Relaxed structures from a DFT study of a free-standing 0.61 nm thick (111) film of CoSi2 (Fm-3m); 6 atomic layers, both faces Si-terminated and cut 0.77 Å above the next Co layer, with 8.2 O atoms/nm² adsorbed in an ordered layer on the top face

They can include metastable forms, forms that only their symmetry keeps from distorting, and reference structures, such as a clean host or a free molecule. Many lattices were held, and may come from another functional.

A film (2 Co, 1 O and 4 Si atoms), relaxed in PBEsol:
7
Lattice="3.757 0 0 1.8785 3.2536 0 0 0 19.6" pbc="T T F"
Si 0.117 0.08 7.555
Co 3.874 2.242 8.219
Si 1.995 1.156 9.058
Si 3.874 2.285 10.482
Co 1.994 1.111 11.355
Si 0.116 0.077 12.131
O 1.996 2.044 13.109

A film (2 Co, 1 O and 4 Si atoms), relaxed in PBEsol:
7
Lattice="3.757 0 0 1.8785 3.2536 0 0 0 19.6" pbc="T T F"
Si 3.712 0.105 7.485
Co 3.718 2.277 8.15
Si 1.841 1.193 8.988
Si 3.679 2.255 10.413
Co 1.877 1.214 11.286
Si 3.712 0.105 12.062
O 1.07 0.749 13.039

A film (2 Co, 1 O and 4 Si atoms), relaxed in r2SCAN:
7
Lattice="3.757 0 0 1.8785 3.2536 0 0 0 19.6" pbc="T T F"
Si 3.713 0.105 7.487
Co 3.719 2.278 8.148
Si 1.841 1.194 8.989
Si 3.676 2.253 10.415
Co 1.877 1.214 11.282
Si 3.727 0.113 12.055
O 1.057 0.741 13.048
